Relaxed structures from a DFT study of Pd on Ga's site in GaN (P63mc)

They can include metastable forms and reference structures, such as a clean host or a free molecule. Learned potentials proposed many of the starting structures, and made any amorphous part.

A periodic cell (Ga149N150Pd, charge -1, net moment 2 μB), relaxed in HSE06:
300
Lattice="15.9242 0 0 -7.9621 13.7908 0 0 0 15.534" pbc="T T T"
Ga 6.372 1.839 -0.001
Ga 9.551 1.839 -0.001
Ga 7.961 4.598 -0.001
Ga -3.187 7.357 -0.001
Ga 3.186 7.357 -0.001
Ga 6.37 7.355 -0.001
Ga 9.553 7.355 -0.001
Ga -4.777 10.111 -0.001
Ga 4.776 10.111 -0.001
Pd -0.001 1.838 0.112
N 3.187 1.836 1.953
N 6.372 1.84 1.953
N 9.551 1.84 1.953
N 12.736 1.836 1.953
N -1.591 4.601 1.953
N 1.59 4.601 1.953
N 4.775 4.596 1.953
N 7.961 4.598 1.953
N 11.148 4.596 1.953
N -3.188 7.357 1.953
N -0.001 7.356 1.951
N 3.187 7.357 1.953
N 6.37 7.355 1.953
N 9.553 7.355 1.953
N -4.777 10.11 1.953
N -1.593 10.113 1.952
N 1.592 10.113 1.952
N 4.776 10.11 1.953
N 7.961 10.115 1.953
N -6.366 12.871 1.953
N -3.184 12.871 1.951
N -0.001 12.872 1.952
N 3.183 12.871 1.951
N 6.365 12.871 1.953
N 0 1.839 2.299
Ga 1.603 0.913 2.631
Ga 4.776 0.921 2.585
Ga 7.961 0.92 2.587
Ga 11.147 0.921 2.584
Ga 14.321 0.914 2.631
Ga -0.001 3.69 2.632
Ga 3.175 3.673 2.585
Ga 6.367 3.678 2.586
Ga 9.556 3.678 2.586
Ga 12.747 3.673 2.585
Ga -1.594 6.434 2.585
Ga 1.593 6.434 2.585
Ga 4.776 6.434 2.586
Ga 7.961 6.436 2.587
Ga 11.147 6.434 2.586
Ga -3.186 9.194 2.587
Ga -0.001 9.193 2.585
Ga 3.185 9.194 2.587
Ga 6.37 9.195 2.586
Ga 9.553 9.195 2.586
Ga -4.78 11.952 2.585
Ga -1.594 11.953 2.585
Ga 1.593 11.953 2.585
Ga 4.779 11.952 2.584
Ga 7.961 11.962 2.585
N 4.784 0.919 4.541
N 7.961 0.918 4.541
N 11.138 0.919 4.541
N 3.185 3.678 4.544
N 6.37 3.678 4.541
N 9.552 3.678 4.541
N 12.738 3.678 4.544
N -1.597 6.443 4.541
N 1.595 6.443 4.541
N 4.778 6.437 4.541
N 7.961 6.436 4.541
N 11.145 6.437 4.541
N -3.185 9.195 4.541
N -0.001 9.195 4.54
N 3.183 9.195 4.541
N 6.369 9.193 4.541
N 9.554 9.193 4.541
N -4.774 11.946 4.541
N 4.772 11.946 4.541
N -1.592 11.951 4.54
N 1.59 11.951 4.54
N 7.961 11.951 4.544
N 1.624 0.901 4.594
N 14.299 0.901 4.593
N -0.001 3.716 4.594
Ga -0.001 1.839 5.133
Ga 3.195 1.839 5.19
Ga 6.371 1.839 5.175
Ga 9.552 1.839 5.175
Ga 12.728 1.839 5.19
Ga -1.599 4.606 5.19
Ga 1.597 4.606 5.19
Ga 4.776 4.597 5.174
Ga 7.961 4.597 5.176
Ga 11.147 4.597 5.174
Ga -3.186 7.357 5.175
Ga -0.001 7.355 5.174
Ga 3.185 7.357 5.175
Ga 6.369 7.355 5.176
Ga 9.554 7.355 5.176
Ga -4.777 10.112 5.175
Ga -1.593 10.114 5.175
Ga 1.591 10.114 5.175
Ga 4.775 10.112 5.175
Ga 7.961 10.114 5.174
Ga -6.365 12.862 5.19
Ga -3.185 12.871 5.174
Ga -0.001 12.871 5.175
Ga 3.184 12.871 5.174
Ga 6.364 12.862 5.19
N -0.001 1.839 7.114
N 3.194 1.843 7.14
N 6.372 1.84 7.129
N 9.551 1.84 7.129
N 12.729 1.843 7.14
N -1.601 4.604 7.14
N 1.6 4.604 7.14
N 4.781 4.6 7.127
N 7.961 4.598 7.13
N 11.142 4.6 7.127
N -3.187 7.357 7.129
N -0.001 7.357 7.128
N 3.186 7.357 7.129
N 6.37 7.355 7.13
N 9.553 7.355 7.13
N -4.777 10.111 7.129
N -1.593 10.113 7.13
N 1.592 10.113 7.13
N 4.776 10.111 7.129
N 7.961 10.108 7.127
N -6.369 12.861 7.14
N -3.184 12.87 7.128
N -0.001 12.871 7.13
N 3.182 12.87 7.128
N 6.367 12.861 7.14
Ga 1.589 0.921 7.75
Ga 4.78 0.918 7.767
Ga 7.961 0.92 7.766
Ga 11.143 0.918 7.767
Ga 14.334 0.921 7.75
Ga -0.001 3.674 7.75
Ga 3.189 3.681 7.767
Ga 6.369 3.678 7.765
Ga 9.553 3.678 7.765
Ga 12.733 3.681 7.767
Ga -1.594 6.44 7.767
Ga 1.592 6.44 7.767
Ga 4.777 6.436 7.765
Ga 7.961 6.436 7.766
Ga 11.146 6.436 7.765
Ga -3.186 9.194 7.766
Ga -0.001 9.194 7.766
Ga 3.184 9.194 7.766
Ga 6.369 9.193 7.765
Ga 9.554 9.193 7.765
Ga -4.775 11.95 7.767
Ga 4.774 11.95 7.767
Ga 7.961 11.946 7.767
Ga -1.593 11.952 7.766
Ga 1.592 11.952 7.766
N 1.595 0.918 9.704
N 4.782 0.916 9.716
N 7.961 0.919 9.719
N 11.14 0.916 9.716
N 14.328 0.918 9.704
N -0.001 3.681 9.704
N 3.19 3.681 9.712
N 6.37 3.678 9.718
N 9.553 3.678 9.718
N 12.733 3.681 9.712
N -1.593 6.442 9.716
N 1.592 6.442 9.716
N 4.777 6.437 9.718
N 7.961 6.436 9.719
N 11.146 6.437 9.718
N -3.185 9.194 9.719
N -0.001 9.195 9.719
N 3.184 9.194 9.719
N 6.369 9.193 9.718
N 9.554 9.193 9.718
N -4.772 11.949 9.716
N 4.771 11.949 9.716
N 7.961 11.945 9.712
N -1.592 11.952 9.719
N 1.591 11.952 9.719
Ga -0.001 1.839 10.337
Ga 3.186 1.84 10.342
Ga 12.737 1.84 10.342
Ga -1.595 4.598 10.342
Ga 1.594 4.598 10.342
Ga -6.371 12.87 10.342
Ga 6.369 12.869 10.342
Ga 6.369 1.839 10.357
Ga 9.554 1.839 10.357
Ga 4.777 4.597 10.357
Ga 7.961 4.597 10.356
Ga 11.146 4.597 10.357
Ga -3.185 7.355 10.357
Ga -0.001 7.355 10.357
Ga 3.184 7.355 10.357
Ga 6.369 7.355 10.356
Ga 9.554 7.355 10.356
Ga -4.778 10.114 10.357
Ga -1.593 10.113 10.356
Ga 1.592 10.113 10.356
Ga 4.776 10.114 10.357
Ga 7.961 10.113 10.357
Ga -3.186 12.872 10.357
Ga -0.001 12.872 10.356
Ga 3.184 12.872 10.357
N -0.001 1.839 12.278
N 3.193 1.845 12.284
N 6.371 1.839 12.308
N 9.552 1.839 12.308
N 12.729 1.845 12.284
N -1.603 4.602 12.284
N 1.602 4.602 12.284
N 4.78 4.599 12.308
N 7.961 4.597 12.308
N 11.143 4.599 12.308
N -3.187 7.356 12.308
N -0.001 7.354 12.309
N 3.185 7.356 12.308
N 6.369 7.355 12.308
N 9.554 7.355 12.308
N -4.778 10.112 12.308
N -1.593 10.113 12.309
N 1.592 10.113 12.309
N 4.776 10.112 12.308
N 7.961 10.11 12.308
N -6.371 12.86 12.284
N -3.186 12.872 12.309
N -0.001 12.871 12.309
N 3.185 12.872 12.309
N 6.37 12.86 12.283
Ga 1.592 0.919 12.921
Ga 4.771 0.923 12.945
Ga 7.961 0.92 12.945
Ga 11.152 0.923 12.945
Ga 14.331 0.919 12.92
Ga -0.001 3.678 12.921
Ga 3.18 3.675 12.938
Ga 6.368 3.677 12.945
Ga 9.555 3.677 12.945
Ga 12.743 3.675 12.938
Ga -1.594 6.429 12.945
Ga 1.592 6.429 12.945
Ga 4.776 6.435 12.945
Ga 7.961 6.436 12.944
Ga 11.147 6.435 12.945
Ga -3.186 9.194 12.945
Ga -0.001 9.192 12.946
Ga 3.185 9.193 12.945
Ga 6.369 9.195 12.945
Ga 9.554 9.195 12.945
Ga -4.784 11.955 12.945
Ga -1.595 11.953 12.946
Ga 1.594 11.953 12.946
Ga 4.783 11.955 12.945
Ga 7.961 11.957 12.938
N 1.703 0.855 14.815
N 14.22 0.855 14.815
N -0.001 3.806 14.815
N 4.795 0.921 14.896
N 7.961 0.919 14.897
N 11.128 0.921 14.896
N 3.187 3.679 14.893
N 6.371 3.68 14.898
N 9.552 3.68 14.898
N 12.736 3.679 14.893
N 4.779 6.436 14.898
N 7.961 6.436 14.897
N 11.144 6.436 14.898
N -1.603 6.451 14.896
N 1.602 6.451 14.896
N -3.185 9.194 14.897
N -0.001 9.196 14.898
N 3.184 9.194 14.897
N 6.37 9.191 14.898
N 9.553 9.191 14.898
N -4.77 11.936 14.896
N 4.769 11.936 14.896
N 7.961 11.949 14.893
N -1.592 11.951 14.898
N 1.59 11.951 14.898
Ga 3.179 1.832 15.526
Ga 12.744 1.832 15.525
Ga -1.585 4.596 15.526
Ga 1.584 4.596 15.526
Ga 4.772 4.594 15.531
Ga 11.151 4.594 15.531
Ga -0.001 7.351 15.528
Ga -1.594 10.113 15.531
Ga 1.592 10.113 15.531
Ga 7.961 10.119 15.531
Ga -6.367 12.879 15.525
Ga -3.189 12.874 15.528
Ga -0.001 12.872 15.531
Ga 3.188 12.874 15.528
Ga 6.366 12.879 15.525

A periodic cell (Ga149N150Pd, charge +1, net moment 2 μB), relaxed in DD-r2SCAN (18.4% exact exchange):
300
Lattice="15.8551 0 0 -7.9275 13.7309 0 0 0 15.4707" pbc="T T T"
Ga 3.224 1.848 0.013
Ga 6.354 1.833 0
Ga 9.499 1.833 0
Ga 12.63 1.848 0.013
Ga -1.628 4.615 0.013
Ga 1.627 4.615 0.013
Ga 4.769 4.584 0
Ga 7.927 4.58 -0.001
Ga 11.085 4.584 0
Ga -3.18 7.333 0
Ga -0.001 7.331 0
Ga 3.179 7.333 0
Ga 6.344 7.322 -0.001
Ga 9.51 7.322 -0.001
Ga -4.753 10.057 0
Ga -1.585 10.07 -0.002
Ga 1.584 10.07 -0.002
Ga 4.751 10.057 0
Ga 7.927 10.055 0
Ga -6.331 12.76 0.013
Ga -3.165 12.811 0
Ga -0.001 12.814 -0.002
Ga 3.163 12.811 0
Ga 6.329 12.76 0.013
N -0.001 1.831 1.932
N 3.181 1.835 1.948
N 6.344 1.833 1.944
N 9.509 1.833 1.944
N 12.672 1.835 1.948
N -1.595 4.584 1.948
N 1.594 4.584 1.948
N 4.758 4.578 1.944
N 7.927 4.578 1.943
N 11.096 4.578 1.944
N -3.175 7.325 1.944
N -0.001 7.323 1.944
N 3.173 7.325 1.944
N 6.342 7.323 1.943
N 9.512 7.323 1.943
N -4.757 10.066 1.944
N -1.587 10.069 1.943
N 1.585 10.069 1.943
N 4.756 10.066 1.944
N 7.927 10.067 1.944
N -6.341 12.804 1.948
N -3.172 12.816 1.944
N -0.001 12.816 1.943
N 3.17 12.816 1.944
N 6.34 12.804 1.948
Ga 1.628 0.891 2.573
Ga 4.77 0.912 2.584
Ga 7.927 0.914 2.581
Ga 11.084 0.912 2.584
Ga 14.226 0.891 2.573
Ga -0.001 3.711 2.573
Ga 3.18 3.667 2.588
Ga 6.344 3.663 2.58
Ga 9.509 3.663 2.58
Ga 12.674 3.667 2.588
Ga -1.59 6.422 2.584
Ga 1.589 6.422 2.584
Ga 4.759 6.41 2.58
Ga 7.927 6.408 2.579
Ga 11.095 6.41 2.58
Ga -3.171 9.155 2.581
Ga -0.001 9.157 2.579
Ga 3.169 9.155 2.581
Ga 6.341 9.151 2.58
Ga 9.513 9.151 2.58
Ga -4.747 11.89 2.584
Ga -1.583 11.899 2.579
Ga 1.582 11.899 2.579
Ga 4.745 11.89 2.584
Ga 7.927 11.889 2.588
N 1.58 0.918 4.508
N 4.755 0.915 4.525
N 7.927 0.915 4.524
N 11.098 0.915 4.525
N 14.274 0.918 4.508
N -0.001 3.656 4.508
N 3.171 3.662 4.527
N 6.341 3.662 4.523
N 9.512 3.662 4.523
N 12.683 3.662 4.527
N -1.586 6.408 4.525
N 1.584 6.408 4.525
N 4.756 6.408 4.523
N 7.927 6.408 4.523
N 11.098 6.408 4.523
N -3.171 9.154 4.524
N -0.001 9.154 4.522
N 3.17 9.154 4.524
N 6.341 9.154 4.523
N 9.512 9.154 4.523
N -4.757 11.901 4.525
N -1.586 11.9 4.522
N 1.585 11.9 4.522
N 4.756 11.901 4.525
N 7.927 11.9 4.527
Ga -0.001 1.831 5.16
Ga 3.174 1.832 5.158
Ga 6.343 1.832 5.159
Ga 9.51 1.832 5.159
Ga 12.68 1.832 5.158
Ga -1.589 4.579 5.158
Ga 1.588 4.579 5.158
Ga 4.76 4.579 5.159
Ga 7.927 4.578 5.158
Ga 11.094 4.579 5.159
Ga -3.174 7.324 5.159
Ga -0.001 7.326 5.159
Ga 3.172 7.324 5.159
Ga 6.342 7.323 5.158
Ga 9.512 7.323 5.158
Ga -4.757 10.067 5.159
Ga -1.586 10.07 5.158
Ga 1.584 10.07 5.158
Ga 4.756 10.067 5.159
Ga 7.927 10.065 5.159
Ga -6.342 12.812 5.158
Ga -3.169 12.814 5.159
Ga -0.001 12.815 5.158
Ga 3.168 12.814 5.159
Ga 6.341 12.812 5.158
N -0.001 1.831 7.1
N 3.167 1.829 7.101
N 6.341 1.831 7.102
N 9.513 1.831 7.102
N 12.687 1.829 7.101
N -1.583 4.575 7.101
N 1.582 4.575 7.101
N 4.755 4.577 7.102
N 7.927 4.577 7.101
N 11.098 4.577 7.102
N -3.172 7.323 7.102
N -0.001 7.323 7.102
N 3.17 7.323 7.102
N 6.341 7.323 7.101
N 9.512 7.323 7.101
N -4.758 10.07 7.102
N -1.586 10.069 7.101
N 1.585 10.069 7.101
N 4.756 10.07 7.102
N 7.927 10.07 7.102
N -6.343 12.819 7.101
N -3.172 12.815 7.102
N -0.001 12.815 7.101
N 3.17 12.815 7.102
N 6.342 12.819 7.101
Ga 1.585 0.916 7.74
Ga 4.757 0.914 7.734
Ga 7.927 0.915 7.734
Ga 11.096 0.914 7.734
Ga 14.269 0.916 7.74
Ga -0.001 3.661 7.74
Ga 3.171 3.662 7.733
Ga 6.342 3.662 7.735
Ga 9.511 3.662 7.735
Ga 12.682 3.662 7.733
Ga -1.586 6.41 7.734
Ga 1.585 6.41 7.734
Ga 4.757 6.408 7.735
Ga 7.927 6.408 7.734
Ga 11.097 6.408 7.735
Ga -3.171 9.154 7.734
Ga -0.001 9.155 7.735
Ga 3.17 9.154 7.734
Ga 6.341 9.153 7.735
Ga 9.513 9.153 7.735
Ga -4.756 11.899 7.734
Ga -1.585 11.9 7.735
Ga 1.584 11.9 7.735
Ga 4.754 11.899 7.734
Ga 7.927 11.899 7.733
N 1.583 0.917 9.69
N 4.756 0.915 9.679
N 7.927 0.915 9.678
N 11.098 0.915 9.679
N 14.271 0.917 9.69
N -0.001 3.659 9.69
N 3.171 3.662 9.679
N 6.341 3.662 9.679
N 9.512 3.662 9.679
N 12.683 3.662 9.679
N -1.586 6.408 9.679
N 1.585 6.408 9.679
N 4.756 6.408 9.679
N 7.927 6.408 9.679
N 11.098 6.408 9.679
N -3.171 9.154 9.678
N -0.001 9.154 9.679
N 3.17 9.154 9.678
N 6.341 9.154 9.679
N 9.512 9.154 9.679
N -4.757 11.9 9.679
N -1.586 11.9 9.679
N 1.585 11.9 9.679
N 4.756 11.9 9.679
N 7.927 11.9 9.679
Ga -0.001 1.831 10.32
Ga 3.176 1.833 10.308
Ga 6.343 1.832 10.31
Ga 9.51 1.832 10.31
Ga 12.677 1.833 10.308
Ga -1.591 4.581 10.308
Ga 1.59 4.581 10.308
Ga 4.759 4.579 10.311
Ga 7.927 4.578 10.311
Ga 11.095 4.579 10.311
Ga -3.173 7.325 10.31
Ga -0.001 7.325 10.311
Ga 3.172 7.325 10.31
Ga 6.342 7.323 10.311
Ga 9.512 7.323 10.311
Ga -4.757 10.067 10.31
Ga -1.586 10.07 10.311
Ga 1.585 10.07 10.311
Ga 4.755 10.067 10.31
Ga 7.927 10.066 10.311
Ga -6.342 12.809 10.308
Ga -3.17 12.815 10.311
Ga -0.001 12.815 10.311
Ga 3.169 12.815 10.311
Ga 6.34 12.809 10.308
N -0.001 1.831 12.301
N 3.177 1.834 12.258
N 6.343 1.832 12.255
N 9.511 1.832 12.255
N 12.677 1.834 12.258
N -1.592 4.581 12.258
N 1.591 4.581 12.258
N 4.757 4.578 12.257
N 7.927 4.578 12.256
N 11.097 4.578 12.257
N -3.174 7.324 12.255
N -0.001 7.323 12.257
N 3.172 7.324 12.255
N 6.342 7.323 12.256
N 9.512 7.323 12.256
N -4.757 10.067 12.255
N -1.586 10.069 12.257
N 1.585 10.069 12.257
N 4.756 10.067 12.255
N 7.927 10.068 12.257
N -6.342 12.809 12.258
N -3.172 12.816 12.257
N -0.001 12.816 12.257
N 3.17 12.816 12.257
N 6.341 12.809 12.258
Ga 1.607 0.903 12.865
Ga 4.766 0.913 12.888
Ga 7.927 0.915 12.887
Ga 11.088 0.913 12.888
Ga 14.247 0.903 12.865
Ga -0.001 3.687 12.865
Ga 3.177 3.665 12.889
Ga 6.344 3.662 12.889
Ga 9.51 3.662 12.889
Ga 12.677 3.665 12.889
Ga -1.589 6.417 12.888
Ga 1.588 6.417 12.888
Ga 4.758 6.41 12.889
Ga 7.927 6.408 12.889
Ga 11.096 6.41 12.889
Ga -3.171 9.154 12.887
Ga -0.001 9.156 12.889
Ga 3.17 9.154 12.887
Ga 6.341 9.151 12.889
Ga 9.513 9.151 12.889
Ga -4.75 11.893 12.888
Ga -1.584 11.899 12.889
Ga 1.583 11.899 12.889
Ga 4.749 11.893 12.888
Ga 7.927 11.893 12.889
N 1.702 0.848 14.83
N 14.152 0.848 14.83
N 4.775 0.912 14.834
N 7.927 0.913 14.833
N 11.078 0.912 14.834
N 3.176 3.665 14.838
N 6.344 3.662 14.835
N 9.51 3.662 14.835
N 12.678 3.665 14.838
N -0.001 3.797 14.829
N -1.593 6.426 14.834
N 1.592 6.426 14.834
N 4.757 6.41 14.835
N 7.927 6.408 14.835
N 11.097 6.41 14.835
N -3.169 9.155 14.833
N -0.001 9.156 14.835
N 3.168 9.155 14.833
N 6.34 9.152 14.835
N 9.514 9.152 14.835
N -4.745 11.885 14.834
N -1.584 11.899 14.835
N 1.583 11.899 14.835
N 4.743 11.885 14.834
N 7.927 11.894 14.838
Pd -0.001 1.831 15.43

A periodic cell (Ga149N150Pd, net moment 3 μB), relaxed in DD-r2SCAN (18.4% exact exchange):
300
Lattice="15.8551 0 0 -7.9275 13.7309 0 0 0 15.4707" pbc="T T T"
Ga 3.198 1.835 0.005
Ga 6.35 1.832 0
Ga 9.504 1.832 0
Ga 12.655 1.835 0.005
Ga -1.604 4.599 0.005
Ga 1.603 4.599 0.005
Ga 4.76 4.579 -0.001
Ga 7.927 4.579 -0.001
Ga 11.094 4.579 -0.001
Ga -3.177 7.33 0
Ga 3.176 7.33 0
Ga 6.343 7.322 -0.001
Ga 9.511 7.322 -0.001
Ga -4.754 10.061 0
Ga -1.586 10.07 -0.001
Ga 1.584 10.07 -0.001
Ga 4.753 10.061 0
Ga 7.927 10.065 -0.001
Ga -6.333 12.789 0.005
Ga -0.001 12.815 -0.001
Ga 6.331 12.789 0.005
N 3.175 1.831 1.947
N 6.344 1.832 1.945
N 9.51 1.832 1.945
N 12.679 1.831 1.947
N -1.589 4.581 1.947
N 1.587 4.581 1.947
N 4.756 4.577 1.945
N 7.927 4.578 1.944
N 11.098 4.577 1.945
N -3.174 7.325 1.945
N -0.001 7.324 1.944
N 3.172 7.325 1.945
N 6.342 7.323 1.944
N 9.512 7.323 1.944
N -4.757 10.067 1.945
N -1.586 10.069 1.944
N 1.585 10.069 1.944
N 4.756 10.067 1.945
N 7.927 10.07 1.945
N -6.34 12.812 1.947
N -3.171 12.815 1.944
N -0.001 12.816 1.944
N 3.17 12.815 1.944
N 6.339 12.812 1.947
N -0.001 1.831 2.085
Ga 1.602 0.906 2.597
Ga 4.761 0.915 2.58
Ga 7.927 0.915 2.579
Ga 11.093 0.915 2.58
Ga 14.252 0.906 2.597
Ga -0.001 3.681 2.597
Ga 3.17 3.662 2.582
Ga 6.342 3.662 2.578
Ga 9.512 3.662 2.578
Ga 12.683 3.662 2.582
Ga -1.588 6.412 2.58
Ga 1.586 6.412 2.58
Ga 4.757 6.408 2.578
Ga 7.927 6.408 2.578
Ga 11.097 6.408 2.578
Ga -3.171 9.154 2.579
Ga -0.001 9.155 2.577
Ga 3.17 9.154 2.579
Ga 6.342 9.153 2.578
Ga 9.512 9.153 2.578
Ga -4.754 11.897 2.58
Ga -1.586 11.9 2.577
Ga 1.584 11.9 2.577
Ga 4.753 11.897 2.58
Ga 7.927 11.9 2.582
N 1.594 0.91 4.541
N 4.758 0.915 4.524
N 7.927 0.915 4.523
N 11.095 0.915 4.524
N 14.26 0.91 4.541
N -0.001 3.672 4.541
N 3.17 3.662 4.526
N 6.342 3.662 4.523
N 9.512 3.662 4.523
N 12.683 3.662 4.526
N -1.587 6.41 4.524
N 1.586 6.41 4.524
N 4.756 6.408 4.523
N 7.927 6.408 4.523
N 11.097 6.408 4.523
N -3.171 9.154 4.523
N -0.001 9.155 4.522
N 3.17 9.154 4.523
N 6.341 9.153 4.523
N 9.512 9.153 4.523
N -4.756 11.898 4.524
N -1.586 11.9 4.522
N 1.584 11.9 4.522
N 4.754 11.898 4.524
N 7.927 11.9 4.526
Ga -0.001 1.831 5.151
Ga 3.175 1.831 5.163
Ga 6.343 1.831 5.157
Ga 9.511 1.831 5.157
Ga 12.678 1.831 5.163
Ga -1.589 4.581 5.163
Ga 1.588 4.581 5.163
Ga 4.757 4.578 5.156
Ga 7.927 4.577 5.157
Ga 11.097 4.578 5.156
Ga -3.173 7.324 5.157
Ga -0.001 7.325 5.156
Ga 3.171 7.324 5.157
Ga 6.342 7.323 5.157
Ga 9.512 7.323 5.157
Ga -4.757 10.068 5.157
Ga -1.586 10.07 5.156
Ga 1.584 10.07 5.156
Ga 4.755 10.068 5.157
Ga 7.927 10.068 5.156
Ga -6.341 12.811 5.163
Ga -3.171 12.815 5.156
Ga -0.001 12.815 5.156
Ga 3.169 12.815 5.156
Ga 6.339 12.811 5.163
N -0.001 1.831 7.1
N 3.173 1.832 7.106
N 6.342 1.831 7.101
N 9.511 1.831 7.101
N 12.681 1.832 7.106
N -1.588 4.579 7.106
N 1.587 4.579 7.106
N 4.758 4.578 7.1
N 7.927 4.577 7.101
N 11.096 4.578 7.1
N -3.173 7.324 7.101
N -0.001 7.324 7.1
N 3.171 7.324 7.101
N 6.342 7.323 7.101
N 9.512 7.323 7.101
N -4.757 10.068 7.101
N -1.586 10.07 7.101
N 1.585 10.07 7.101
N 4.756 10.068 7.101
N 7.927 10.067 7.1
N -6.342 12.813 7.106
N -3.171 12.815 7.1
N -0.001 12.815 7.101
N 3.169 12.815 7.1
N 6.341 12.813 7.106
Ga 1.585 0.916 7.733
Ga 4.758 0.914 7.734
Ga 7.927 0.915 7.734
Ga 11.095 0.914 7.734
Ga 14.269 0.916 7.733
Ga -0.001 3.661 7.733
Ga 3.173 3.663 7.734
Ga 6.342 3.662 7.734
Ga 9.512 3.662 7.734
Ga 12.681 3.663 7.734
Ga -1.586 6.411 7.734
Ga 1.585 6.411 7.734
Ga 4.756 6.408 7.734
Ga 7.927 6.408 7.735
Ga 11.097 6.408 7.734
Ga -3.171 9.154 7.734
Ga -0.001 9.155 7.735
Ga 3.17 9.154 7.734
Ga 6.341 9.153 7.734
Ga 9.512 9.153 7.734
Ga -4.755 11.899 7.734
Ga -1.586 11.9 7.735
Ga 1.584 11.9 7.735
Ga 4.754 11.899 7.734
Ga 7.927 11.897 7.734
N 1.585 0.915 9.679
N 4.759 0.914 9.677
N 7.927 0.915 9.679
N 11.095 0.914 9.677
N 14.268 0.915 9.679
N -0.001 3.662 9.679
N 3.174 3.664 9.675
N 6.342 3.662 9.679
N 9.512 3.662 9.679
N 12.68 3.664 9.675
N -1.586 6.411 9.677
N 1.585 6.411 9.677
N 4.756 6.408 9.679
N 7.927 6.408 9.679
N 11.097 6.408 9.679
N -3.171 9.154 9.679
N -0.001 9.155 9.679
N 3.17 9.154 9.679
N 6.341 9.153 9.679
N 9.512 9.153 9.679
N -4.754 11.898 9.677
N -1.586 11.9 9.679
N 1.584 11.9 9.679
N 4.753 11.898 9.677
N 7.927 11.896 9.675
Ga -0.001 1.831 10.311
Ga 3.175 1.833 10.304
Ga 6.342 1.831 10.312
Ga 9.511 1.831 10.312
Ga 12.679 1.833 10.304
Ga -1.59 4.58 10.304
Ga 1.589 4.58 10.304
Ga 4.757 4.578 10.313
Ga 7.927 4.577 10.313
Ga 11.096 4.578 10.313
Ga -3.172 7.324 10.312
Ga -0.001 7.324 10.313
Ga 3.171 7.324 10.312
Ga 6.342 7.323 10.313
Ga 9.512 7.323 10.313
Ga -4.757 10.068 10.312
Ga -1.586 10.069 10.313
Ga 1.585 10.069 10.313
Ga 4.756 10.068 10.312
Ga 7.927 10.068 10.313
Ga -6.342 12.811 10.304
Ga -3.171 12.815 10.313
Ga -0.001 12.816 10.313
Ga 3.17 12.815 10.313
Ga 6.341 12.811 10.304
N 3.179 1.836 12.245
N 12.674 1.836 12.245
N -1.595 4.582 12.245
N 1.593 4.582 12.245
N -6.342 12.806 12.245
N 6.341 12.806 12.245
N -0.001 1.831 12.265
N 6.343 1.832 12.256
N 9.51 1.832 12.256
N 4.758 4.578 12.258
N 7.927 4.578 12.257
N 11.096 4.578 12.258
N -3.174 7.324 12.256
N -0.001 7.323 12.258
N 3.172 7.324 12.256
N 6.342 7.323 12.257
N 9.512 7.323 12.257
N -4.757 10.067 12.256
N -1.586 10.069 12.258
N 1.585 10.069 12.258
N 4.756 10.067 12.256
N 7.927 10.067 12.258
N -3.172 12.816 12.258
N -0.001 12.816 12.258
N 3.171 12.816 12.258
Ga 1.599 0.907 12.864
Ga 4.759 0.916 12.89
Ga 7.927 0.915 12.89
Ga 11.095 0.916 12.89
Ga 14.255 0.907 12.864
Ga -0.001 3.678 12.864
Ga 3.171 3.662 12.888
Ga 6.342 3.662 12.891
Ga 9.511 3.662 12.891
Ga 12.682 3.662 12.888
Ga -1.588 6.41 12.89
Ga 1.587 6.41 12.89
Ga 4.756 6.408 12.891
Ga 7.927 6.408 12.891
Ga 11.097 6.408 12.891
Ga -3.172 9.154 12.89
Ga -0.001 9.154 12.891
Ga 3.17 9.154 12.89
Ga 6.341 9.153 12.891
Ga 9.513 9.153 12.891
Ga -4.757 11.897 12.89
Ga -1.586 11.9 12.891
Ga 1.585 11.9 12.891
Ga 4.755 11.897 12.89
Ga 7.927 11.899 12.888
N 1.707 0.845 14.787
N 14.147 0.845 14.787
N 4.776 0.914 14.835
N 7.927 0.914 14.835
N 11.078 0.914 14.835
N 3.174 3.663 14.836
N 6.343 3.663 14.836
N 9.51 3.663 14.836
N 12.68 3.664 14.836
N -0.001 3.803 14.787
N -1.595 6.426 14.835
N 1.594 6.426 14.835
N 4.758 6.409 14.836
N 7.927 6.408 14.836
N 11.096 6.409 14.836
N -3.17 9.155 14.835
N -0.001 9.156 14.836
N 3.169 9.155 14.835
N 6.341 9.152 14.836
N 9.513 9.152 14.836
N -4.746 11.883 14.835
N -1.584 11.899 14.836
N 1.583 11.899 14.836
N 4.745 11.883 14.835
N 7.927 11.897 14.836
Pd -0.001 1.831 15.464
Ga -0.001 7.326 15.468
Ga -3.169 12.814 15.468
Ga 3.168 12.814 15.468
